Relaxed structures from a DFT study of interstitial La at the Frank partial of interstitial type in Si (Fd-3m)

They can include metastable forms and reference structures, such as a clean host or a free molecule. Learned potentials proposed many of the starting structures, and made any amorphous part.

The defect in the dipole's cell (LaSi624, charge -3), relaxed in r2SCAN:
625
Lattice="20.0514 -20.3168 -0.0005 20.2121 20.3168 -0.0013 0 0 15.3992" pbc="T T T"
Si 25.342 -12.406 0.016
Si 25.365 -10.066 0.046
Si 18.636 -9.755 0.019
Si 14.099 -9.145 0.007
Si 20.891 -9.007 0.032
Si 14.135 -6.755 0.04
Si 32.259 -3.958 0.017
Si 23.275 3.557 0.037
Si 23.308 5.938 0.014
Si 18.808 9.018 0.03
Si 21.054 9.777 0.003
Si 14.354 12.372 0.038
Si 16.628 12.947 0.006
Si 27.649 -9.546 0.087
Si 27.676 -7.171 0.089
Si 29.984 -6.767 0.096
Si 20.933 -6.653 0.061
Si 23.22 -5.966 0.074
Si 16.369 -5.891 0.058
Si 23.275 -3.582 0.104
Si 16.389 -3.515 0.102
Si 25.591 -2.895 0.102
Si 11.81 -2.801 0.113
Si 18.663 -2.737 0.101
Si 18.67 -0.366 0.145
Si 20.918 0.386 0.111
Si 21.009 2.757 0.071
Si 14.163 2.882 0.149
Si 16.446 3.599 0.111
Si 16.497 5.972 0.081
Si 9.772 6.547 0.121
Si 18.773 6.668 0.052
Si 12.044 7.108 0.107
Si 12.052 9.478 0.095
Si 14.332 10.031 0.058
Si 29.987 -4.447 0.204
Si 9.748 4.155 0.168
Si 14.175 0.469 0.261
Si 11.917 -0.295 0.418
Si 8.301 -1.337 1.482
La 28.428 -0.726 1.458
Si 6.014 -1.135 1.614
Si 5.945 1.125 1.67
Si 19.728 -19.146 1.797
Si 6.407 -4.763 1.846
Si 8.524 -3.631 1.844
Si 35.854 -1.959 1.833
Si 33.735 -1.158 1.827
Si 33.549 1.099 1.783
Si 31.221 1.243 1.776
Si 3.834 1.955 1.765
Si 37.791 1.976 1.802
Si 22.14 16.015 1.848
Si 22.089 18.355 1.756
Si 19.942 19.16 1.792
Si 24.101 -16.062 1.882
Si 17.53 -15.995 1.869
Si 19.728 -15.202 1.877
Si 26.431 -13.259 1.941
Si 19.732 -12.87 1.909
Si 15.222 -12.231 1.903
Si 21.971 -12.143 1.922
Si 15.25 -9.867 1.929
Si 10.798 -9.551 1.89
Si 17.485 -9.015 1.946
Si 10.873 -7.181 1.885
Si 35.635 -4.265 1.912
Si 24.452 2.78 1.942
Si 31.103 3.606 1.856
Si 26.673 3.722 1.864
Si 6.347 4.735 1.901
Si 33.24 4.763 1.864
Si 26.674 6.125 1.867
Si 22.171 6.682 1.948
Si 33.242 7.103 1.881
Si 28.812 7.241 1.872
Si 22.203 9.044 1.928
Si 28.891 9.607 1.879
Si 24.427 9.916 1.909
Si 17.72 12.147 1.93
Si 24.447 12.268 1.886
Si 19.952 12.886 1.902
Si 26.639 13.229 1.866
Si 19.947 15.218 1.875
Si 28.743 -10.46 2.018
Si 22.007 -9.806 1.955
Si 24.286 -9.183 1.972
Si 24.335 -6.816 1.995
Si 17.522 -6.651 1.978
Si 26.621 -6.198 2.012
Si 12.981 -6.01 1.967
Si 19.789 -5.877 1.989
Si 33.348 -4.775 1.95
Si 26.745 -3.793 2.048
Si 12.981 -3.582 2.027
Si 19.834 -3.513 2.017
Si 22.125 -2.774 2.023
Si 15.236 -2.73 2.034
Si 22.115 -0.396 1.988
Si 24.377 0.384 1.953
Si 17.591 2.797 2.036
Si 19.873 3.534 2.003
Si 19.914 5.897 1.977
Si 13.11 6.182 2.035
Si 15.388 6.813 2.005
Si 8.686 7.481 2.031
Si 15.419 9.174 1.983
Si 17.693 9.812 1.954
Si 10.975 10.371 2.036
Si 13.272 13.217 1.969
Si 31.033 -7.593 2.058
Si 29.132 -3.437 2.145
Si 17.56 0.423 2.09
Si 10.784 3.149 2.127
Si 13.066 3.783 2.066
Si 15.303 -0.34 2.159
Si 10.872 0.716 2.419
Si 8.823 -0.064 3.343
Si 5.034 -1.925 3.56
Si 7.145 1.594 3.588
Si 20.742 -18.343 3.723
Si 2.879 -1.156 3.674
Si 36.863 -1.149 3.742
Si 27.463 0.865 3.678
Si 2.83 1.156 3.691
Si 36.777 1.166 3.714
Si 34.611 1.925 3.676
Si 18.945 18.353 3.728
Si 20.808 -16 3.797
Si 23.027 -15.264 3.809
Si 16.426 -15.228 3.795
Si 23.062 -12.95 3.844
Si 16.399 -12.902 3.823
Si 18.619 -12.094 3.835
Si 11.943 -10.21 3.82
Si 7.597 -7.699 3.795
Si 9.722 -6.531 3.801
Si 5.199 -4.213 3.762
Si 9.748 -4.147 3.79
Si 32.552 -1.64 3.754
Si 30.858 0.007 3.77
Si 7.432 3.879 3.822
Si 29.943 4.232 3.802
Si 34.464 4.225 3.782
Si 29.964 6.602 3.803
Si 25.55 6.81 3.84
Si 32.092 7.747 3.81
Si 25.588 9.197 3.827
Si 27.748 10.257 3.81
Si 21.065 12.12 3.827
Si 23.275 12.938 3.805
Si 16.657 15.259 3.835
Si 23.237 15.256 3.777
Si 18.87 16.01 3.801
Si 25.345 -12.398 3.866
Si 25.371 -10.056 3.896
Si 18.641 -9.749 3.867
Si 27.657 -9.532 3.935
Si 14.1 -9.145 3.856
Si 20.896 -8.998 3.881
Si 27.677 -7.15 3.947
Si 14.136 -6.754 3.888
Si 20.946 -6.642 3.909
Si 16.372 -5.89 3.905
Si 23.234 -5.941 3.918
Si 32.276 -3.937 3.894
Si 23.321 -3.551 3.938
Si 16.397 -3.512 3.948
Si 25.637 -2.803 3.942
Si 18.676 -2.734 3.944
Si 25.47 -0.345 3.918
Si 21.006 0.381 3.949
Si 21.036 2.753 3.919
Si 27.772 3.165 3.867
Si 23.308 3.541 3.888
Si 23.325 5.921 3.868
Si 16.496 5.973 3.93
Si 18.771 6.67 3.9
Si 18.807 9.02 3.878
Si 21.053 9.779 3.851
Si 14.333 10.031 3.911
Si 14.356 12.372 3.894
Si 16.63 12.945 3.858
Si 29.97 -6.676 4.019
Si 11.808 -2.803 3.962
Si 18.728 -0.363 3.988
Si 14.162 2.884 3.997
Si 16.445 3.6 3.959
Si 9.747 4.156 4.018
Si 9.772 6.549 3.972
Si 12.046 7.104 3.962
Si 12.054 9.472 3.957
Si 29.987 -4.326 4.119
Si 14.169 0.469 4.109
Si 11.912 -0.295 4.267
Si 28.789 -0.849 4.401
Si 8.298 -1.336 5.33
Si 6.012 -1.135 5.461
Si 5.942 1.125 5.519
Si 19.721 -19.143 5.646
Si 33.786 -1.138 5.644
Si 33.731 1.131 5.632
Si 31.465 1.373 5.588
Si 3.832 1.956 5.613
Si 22.087 18.358 5.613
Si 24.101 -16.061 5.73
Si 17.527 -15.993 5.718
Si 19.726 -15.202 5.725
Si 13.049 -13.194 5.735
Si 10.799 -9.554 5.746
Si 10.872 -7.183 5.738
Si 6.406 -4.762 5.694
Si 8.523 -3.63 5.693
Si 35.887 -1.967 5.673
Si 37.781 1.978 5.651
Si 31.155 3.674 5.719
Si 33.274 4.795 5.718
Si 28.813 7.237 5.744
Si 28.89 9.604 5.741
Si 24.427 9.914 5.747
Si 24.447 12.267 5.727
Si 26.638 13.229 5.713
Si 19.949 15.217 5.726
Si 22.14 16.018 5.699
Si 19.94 19.162 5.652
Si 26.432 -13.257 5.79
Si 19.732 -12.869 5.757
Si 15.235 -12.22 5.752
Si 21.971 -12.143 5.771
Si 15.256 -9.859 5.779
Si 22.006 -9.806 5.803
Si 24.284 -9.18 5.82
Si 17.49 -9.01 5.794
Si 24.324 -6.813 5.844
Si 17.524 -6.647 5.826
Si 12.981 -6.012 5.817
Si 19.791 -5.874 5.835
Si 33.356 -4.77 5.816
Si 35.646 -4.267 5.768
Si 24.448 2.78 5.831
Si 19.876 3.532 5.842
Si 6.347 4.736 5.75
Si 19.915 5.896 5.82
Si 26.673 6.127 5.808
Si 22.172 6.68 5.791
Si 22.203 9.043 5.773
Si 15.421 9.173 5.834
Si 17.693 9.812 5.804
Si 17.721 12.147 5.782
Si 19.953 12.886 5.753
Si 13.275 13.222 5.826
Si 28.744 -10.454 5.868
Si 31.036 -7.581 5.926
Si 26.607 -6.193 5.866
Si 26.655 -3.778 5.899
Si 12.981 -3.583 5.875
Si 19.838 -3.51 5.862
Si 22.131 -2.775 5.861
Si 15.238 -2.732 5.879
Si 22.13 -0.396 5.894
Si 17.566 0.421 5.918
Si 24.392 0.382 5.892
Si 17.593 2.795 5.878
Si 26.665 3.726 5.853
Si 13.066 3.78 5.916
Si 13.111 6.178 5.887
Si 15.388 6.812 5.855
Si 8.686 7.486 5.881
Si 10.976 10.378 5.891
Si 15.307 -0.342 5.995
Si 10.783 3.147 5.976
Si 28.957 -3.307 6.108
Si 10.868 0.715 6.269
Si 29.036 -0.979 6.695
Si 8.819 -0.064 7.194
Si 5.038 -1.925 7.41
Si 7.139 1.594 7.439
Si 2.885 -1.154 7.525
Si 30.982 0.047 7.451
Si 2.829 1.158 7.539
Si 20.74 -18.342 7.573
Si 20.809 -15.998 7.646
Si 16.434 -15.223 7.649
Si 7.595 -7.692 7.646
Si 5.2 -4.214 7.612
Si 9.748 -4.145 7.64
Si 32.629 -1.621 7.582
Si 36.848 -1.149 7.606
Si 36.815 1.167 7.594
Si 34.666 1.935 7.57
Si 34.476 4.232 7.642
Si 23.24 15.254 7.624
Si 18.934 18.354 7.587
Si 23.028 -15.263 7.658
Si 16.403 -12.899 7.675
Si 23.063 -12.949 7.693
Si 25.346 -12.395 7.715
Si 18.62 -12.096 7.686
Si 11.943 -10.219 7.673
Si 25.371 -10.052 7.745
Si 18.637 -9.753 7.717
Si 14.099 -9.148 7.707
Si 20.889 -9.008 7.73
Si 14.135 -6.757 7.739
Si 9.722 -6.528 7.653
Si 32.26 -3.906 7.736
Si 27.865 2.848 7.735
Si 23.279 3.556 7.742
Si 7.43 3.878 7.671
Si 29.932 4.179 7.657
Si 23.309 5.936 7.723
Si 29.963 6.567 7.661
Si 18.773 6.667 7.746
Si 25.515 6.871 7.706
Si 32.091 7.734 7.661
Si 18.809 9.018 7.726
Si 25.57 9.239 7.687
Si 21.054 9.777 7.698
Si 27.743 10.268 7.664
Si 21.068 12.117 7.676
Si 14.358 12.372 7.746
Si 16.632 12.944 7.71
Si 23.278 12.935 7.651
Si 16.665 15.259 7.69
Si 18.875 16.01 7.654
Si 27.659 -9.528 7.786
Si 27.674 -7.145 7.796
Si 20.928 -6.656 7.759
Si 23.21 -5.968 7.77
Si 16.37 -5.892 7.754
Si 23.255 -3.589 7.796
Si 16.392 -3.514 7.796
Si 25.542 -2.881 7.817
Si 11.81 -2.804 7.811
Si 18.668 -2.737 7.79
Si 25.516 -0.454 7.843
Si 18.687 -0.366 7.835
Si 20.944 0.383 7.793
Si 21.014 2.756 7.771
Si 14.164 2.877 7.843
Si 16.446 3.596 7.804
Si 16.497 5.969 7.777
Si 9.772 6.547 7.82
Si 12.045 7.102 7.811
Si 12.055 9.471 7.806
Si 14.333 10.03 7.762
Si 29.964 -6.653 7.875
Si 9.746 4.154 7.867
Si 29.961 -4.278 7.987
Si 14.173 0.465 7.951
Si 11.914 -0.297 8.112
Si 27.755 0.324 8.169
Si 8.298 -1.335 9.181
Si 6.011 -1.135 9.313
Si 5.936 1.125 9.371
Si 31.378 1.3 9.436
Si 19.743 -19.144 9.508
Si 6.406 -4.759 9.546
Si 8.524 -3.628 9.544
Si 35.863 -1.96 9.54
Si 33.757 -1.131 9.531
Si 33.667 1.132 9.468
Si 3.824 1.955 9.468
Si 37.811 1.982 9.521
Si 22.145 16.017 9.547
Si 22.093 18.357 9.461
Si 19.948 19.161 9.502
Si 24.099 -16.063 9.581
Si 17.537 -15.991 9.57
Si 19.733 -15.201 9.576
Si 26.43 -13.258 9.639
Si 13.045 -13.204 9.586
Si 19.735 -12.869 9.608
Si 15.231 -12.225 9.603
Si 21.972 -12.144 9.621
Si 15.252 -9.864 9.63
Si 10.798 -9.553 9.595
Si 17.485 -9.016 9.645
Si 10.873 -7.183 9.587
Si 35.64 -4.264 9.614
Si 31.155 3.628 9.559
Si 26.659 3.696 9.601
Si 6.345 4.735 9.6
Si 33.267 4.781 9.571
Si 26.679 6.109 9.603
Si 22.161 6.687 9.646
Si 28.812 7.236 9.584
Si 22.198 9.049 9.627
Si 28.891 9.603 9.586
Si 24.416 9.935 9.606
Si 17.726 12.144 9.63
Si 24.442 12.282 9.584
Si 19.956 12.885 9.601
Si 26.637 13.234 9.567
Si 19.954 15.216 9.576
Si 28.742 -10.46 9.715
Si 22.003 -9.808 9.653
Si 24.282 -9.184 9.671
Si 24.315 -6.819 9.696
Si 17.515 -6.653 9.677
Si 26.6 -6.205 9.719
Si 12.981 -6.011 9.667
Si 19.779 -5.884 9.686
Si 33.348 -4.759 9.651
Si 26.631 -3.793 9.746
Si 12.981 -3.584 9.726
Si 19.812 -3.521 9.716
Si 22.096 -2.789 9.719
Si 15.236 -2.732 9.73
Si 22.058 -0.412 9.715
Si 24.293 0.367 9.684
Si 17.583 2.796 9.73
Si 24.427 2.767 9.66
Si 19.863 3.535 9.695
Si 19.907 5.898 9.674
Si 13.114 6.168 9.73
Si 15.39 6.808 9.702
Si 8.686 7.481 9.73
Si 15.424 9.168 9.681
Si 17.695 9.809 9.652
Si 10.973 10.373 9.736
Si 13.271 13.229 9.672
Si 31.033 -7.585 9.763
Si 15.295 -0.342 9.849
Si 17.548 0.421 9.771
Si 10.783 3.146 9.824
Si 13.068 3.773 9.761
Si 28.899 -3.144 9.912
Si 10.871 0.714 10.116
Si 28.714 -0.643 10.318
Si 8.823 -0.063 11.042
Si 5.037 -1.923 11.263
Si 30.756 0.028 11.328
Si 7.143 1.594 11.286
Si 20.739 -18.343 11.441
Si 32.494 -1.6 11.417
Si 2.882 -1.156 11.379
Si 2.828 1.156 11.4
Si 36.793 1.166 11.435
Si 34.636 1.931 11.397
Si 18.944 18.352 11.435
Si 20.807 -16 11.5
Si 23.027 -15.265 11.51
Si 16.438 -15.225 11.498
Si 23.061 -12.952 11.545
Si 16.402 -12.9 11.525
Si 18.619 -12.097 11.536
Si 11.943 -10.215 11.522
Si 7.598 -7.695 11.495
Si 9.723 -6.528 11.502
Si 5.2 -4.211 11.464
Si 9.75 -4.146 11.489
Si 36.862 -1.149 11.45
Si 27.78 3 11.545
Si 7.431 3.877 11.52
Si 29.931 4.192 11.487
Si 34.481 4.231 11.488
Si 29.965 6.574 11.503
Si 25.525 6.844 11.525
Si 32.089 7.74 11.508
Si 25.576 9.222 11.52
Si 27.744 10.263 11.509
Si 21.065 12.122 11.528
Si 23.273 12.946 11.505
Si 16.665 15.257 11.532
Si 23.237 15.262 11.479
Si 18.875 16.008 11.5
Si 25.343 -12.4 11.565
Si 25.367 -10.059 11.595
Si 18.634 -9.756 11.567
Si 27.656 -9.543 11.635
Si 14.098 -9.146 11.557
Si 20.887 -9.011 11.58
Si 27.665 -7.164 11.639
Si 14.134 -6.756 11.589
Si 20.922 -6.659 11.61
Si 23.204 -5.974 11.624
Si 16.367 -5.893 11.606
Si 32.256 -3.906 11.575
Si 23.244 -3.594 11.649
Si 16.387 -3.516 11.65
Si 18.661 -2.739 11.647
Si 25.33 -0.444 11.635
Si 20.929 0.381 11.641
Si 21.007 2.754 11.618
Si 23.273 3.549 11.583
Si 23.31 5.93 11.566
Si 16.494 5.97 11.629
Si 18.768 6.67 11.599
Si 18.806 9.02 11.578
Si 12.061 9.449 11.64
Si 21.05 9.782 11.551
Si 14.335 10.026 11.606
Si 14.362 12.368 11.586
Si 16.636 12.942 11.556
Si 29.943 -6.632 11.673
Si 25.526 -2.873 11.66
Si 11.81 -2.802 11.662
Si 18.675 -0.368 11.684
Si 14.161 2.88 11.697
Si 16.442 3.598 11.658
Si 9.746 4.152 11.717
Si 9.773 6.544 11.67
Si 12.049 7.088 11.653
Si 29.949 -4.245 11.759
Si 14.168 0.467 11.806
Si 27.427 0.589 11.929
Si 11.913 -0.296 11.964
Si 8.303 -1.334 13.03
Si 6.017 -1.135 13.163
Si 5.948 1.125 13.221
Si 31.356 1.345 13.237
Si 33.724 -1.139 13.329
Si 33.643 1.13 13.302
Si 3.838 1.955 13.317
Si 22.088 18.358 13.317
Si 19.71 -19.144 13.363
Si 24.101 -16.062 13.431
Si 17.527 -15.996 13.424
Si 19.726 -15.205 13.429
Si 13.049 -13.194 13.432
Si 10.798 -9.55 13.443
Si 10.874 -7.182 13.436
Si 6.408 -4.76 13.395
Si 8.525 -3.628 13.392
Si 35.839 -1.961 13.359
Si 37.765 1.975 13.379
Si 31.164 3.666 13.4
Si 6.347 4.734 13.45
Si 33.277 4.794 13.413
Si 28.814 7.24 13.43
Si 28.894 9.606 13.434
Si 24.42 9.927 13.443
Si 24.445 12.277 13.426
Si 26.638 13.233 13.413
Si 19.949 15.217 13.428
Si 22.14 16.018 13.402
Si 19.941 19.162 13.356
Si 26.43 -13.261 13.489
Si 19.729 -12.873 13.459
Si 15.233 -12.22 13.452
Si 21.967 -12.148 13.473
Si 15.254 -9.861 13.479
Si 22 -9.812 13.503
Si 24.279 -9.192 13.522
Si 17.486 -9.015 13.495
Si 24.316 -6.828 13.545
Si 17.516 -6.653 13.528
Si 12.981 -6.009 13.518
Si 19.779 -5.885 13.539
Si 33.351 -4.774 13.488
Si 35.638 -4.267 13.453
Si 24.224 0.367 13.538
Si 24.415 2.775 13.509
Si 19.864 3.536 13.546
Si 26.627 3.763 13.461
Si 19.908 5.898 13.522
Si 26.665 6.152 13.459
Si 22.163 6.687 13.491
Si 22.199 9.048 13.473
Si 15.421 9.171 13.532
Si 17.694 9.811 13.505
Si 17.722 12.146 13.482
Si 19.953 12.886 13.454
Si 13.274 13.216 13.507
Si 28.742 -10.464 13.566
Si 31.04 -7.612 13.553
Si 26.601 -6.223 13.56
Si 26.653 -3.816 13.575
Si 12.981 -3.582 13.577
Si 19.813 -3.523 13.572
Si 22.099 -2.792 13.577
Si 15.235 -2.731 13.583
Si 22.011 -0.416 13.581
Si 17.549 0.423 13.626
Si 17.584 2.797 13.582
Si 13.067 3.778 13.616
Si 13.112 6.176 13.586
Si 15.389 6.81 13.555
Si 8.686 7.478 13.58
Si 10.977 10.356 13.552
Si 15.296 -0.341 13.701
Si 10.784 3.146 13.676
Si 28.965 -3.347 13.771
Si 29.226 -0.968 13.797
Si 10.874 0.714 13.969
Si 27.473 0.594 14.334
Si 8.825 -0.066 14.894
Si 5.042 -1.926 15.111
Si 30.933 -0.013 15.106
Si 7.148 1.594 15.139
Si 2.89 -1.155 15.225
Si 2.834 1.156 15.241
Si 20.746 -18.344 15.276
Si 20.808 -16.001 15.348
Si 7.598 -7.692 15.343
Si 9.722 -6.526 15.35
Si 5.201 -4.215 15.312
Si 9.75 -4.144 15.34
Si 32.595 -1.664 15.283
Si 36.822 -1.152 15.291
Si 36.738 1.163 15.299
Si 34.56 1.914 15.272
Si 27.845 2.93 15.309
Si 29.935 4.197 15.317
Si 34.461 4.22 15.343
Si 29.969 6.579 15.349
Si 23.24 15.252 15.327
Si 18.866 16.011 15.35
Si 18.916 18.356 15.28
Si 23.027 -15.266 15.36
Si 16.423 -15.232 15.351
Si 23.06 -12.954 15.394
Si 16.395 -12.905 15.376
Si 18.615 -12.099 15.387
Si 11.945 -10.213 15.369
Si 25.479 -0.446 15.37
Si 7.432 3.879 15.372
Si 25.512 6.877 15.376
Si 32.091 7.743 15.354
Si 25.57 9.243 15.37
Si 27.744 10.269 15.355
Si 21.067 12.118 15.378
Si 23.279 12.932 15.356
Si 16.655 15.262 15.382
